Relaxed crystal structures

CuTa2O6 (P42/mnm), relaxed in r2SCAN+U+rVV10:
{"group": "P4_2/mnm", "cell": {"a": 4.683, "c": 9.263}, "sites": [["Cu", "2a", 0, 0, 0], ["Ta", "4e", 0, 0, 0.3321], ["O", "4f", 0.3051, 0.3051, 0], ["O", "8j", 0.2955, 0.2955, 0.3214]]}

Cu3O2(O2) (P-1), relaxed in r2SCAN+U+rVV10:
{"group": "P-1", "cell": {"a": 2.955, "b": 2.92, "c": 8.723, "alpha": 94.01, "beta": 102.54, "gamma": 70.86}, "sites": [["Cu", "1a", 0, 0, 0], ["Cu", "2i", 0.5802, 0.4274, 0.2927], ["O", "2i", 0.6294, 0.8809, 0.1472], ["O", "2i", 0.3897, 0.0165, 0.4179]]}

Cu11O12 (C2/m), relaxed in r2SCAN+U+rVV10:
{"group": "C2/m", "cell": {"a": 33.387, "b": 2.831, "c": 5.152, "beta": 94.37}, "sites": [["Cu", "2a", 0, 0, 0], ["Cu", "4i", 0.0865, 0, 0.06], ["Cu", "4i", 0.1741, 0, 0.1254], ["Cu", "4i", 0.2853, 0, 0.3453], ["Cu", "4i", 0.3698, 0, 0.4066], ["Cu", "4i", 0.4566, 0, 0.4679], ["O", "4i", 0.0421, 0, 0.2792], ["O", "4i", 0.0445, 0, 0.783], ["O", "4i", 0.1285, 0, 0.3387], ["O", "4i", 0.1314, 0, 0.8477], ["O", "4i", 0.2134, 0, 0.4169], ["O", "4i", 0.215, 0, 0.8881]]}

Cu11O12 (C2/m), relaxed in r2SCANh:
{"group": "C2/m", "cell": {"a": 34.032, "b": 2.825, "c": 5.128, "beta": 98.72}, "sites": [["Cu", "2a", 0, 0, 0], ["Cu", "4i", 0.0859, 0, 0.0469], ["Cu", "4i", 0.1724, 0, 0.0988], ["Cu", "4i", 0.2869, 0, 0.3692], ["Cu", "4i", 0.3711, 0, 0.4281], ["Cu", "4i", 0.4571, 0, 0.4768], ["O", "4i", 0.0456, 0, 0.2735], ["O", "4i", 0.0403, 0, 0.7731], ["O", "4i", 0.1312, 0, 0.3204], ["O", "4i", 0.1265, 0, 0.8235], ["O", "4i", 0.2141, 0, 0.3958], ["O", "4i", 0.21, 0, 0.8577]]}

CuTaO3 (P21/c), no spin, relaxed in r2SCAN+U+rVV10:
{"group": "P2_1/c", "cell": {"a": 9.532, "b": 4.918, "c": 5.499, "beta": 111.74}, "sites": [["Cu", "4e", 0.4905, 0.4271, 0.2335], ["Ta", "4e", 0.1539, 0.0042, 0.9278], ["O", "4e", 0.3462, 0.1589, 0.1008], ["O", "4e", 0.2016, 0.8005, 0.6838], ["O", "4e", 0.938, 0.8185, 0.8091]]}

Cu3TaO4 (C2/c), no spin, relaxed in r2SCAN+U+rVV10:
{"group": "C2/c", "cell": {"a": 10.458, "b": 7.13, "c": 5.301, "beta": 104.45}, "sites": [["Cu", "8f", 0.1262, 0.5094, 0.1903], ["Cu", "4c", 0.25, 0.25, 0], ["Ta", "4e", 0, 0.1243, 0.25], ["O", "8f", 0.1062, 0.9201, 0.4922], ["O", "8f", 0.1187, 0.3153, 0.4297]]}
